Relaxed crystal structures

Mg6SiO8 (Fm-3m), relaxed in PBEsol:
{"group": "Fm-3m", "cell": {"a": 8.329}, "sites": [["Mg", "24d", 0, 0.25, 0.25], ["Si", "4a", 0, 0, 0], ["O", "8c", 0.25, 0.25, 0.25], ["O", "24e", 0.219, 0, 0]]}

Mg5NiO6 (C2/m), relaxed in r2SCAN:
{"group": "C2/m", "cell": {"a": 5.14, "b": 8.901, "c": 5.138, "beta": 109.47}, "sites": [["Mg", "2a", 0, 0, 0], ["Mg", "4g", 0, 0.3351, 0], ["Mg", "4h", 0, 0.1669, 0.5], ["Ni", "2d", 0, 0.5, 0.5], ["O", "4i", 0.2485, 0, 0.7513], ["O", "8j", 0.2486, 0.1675, 0.2486]]}
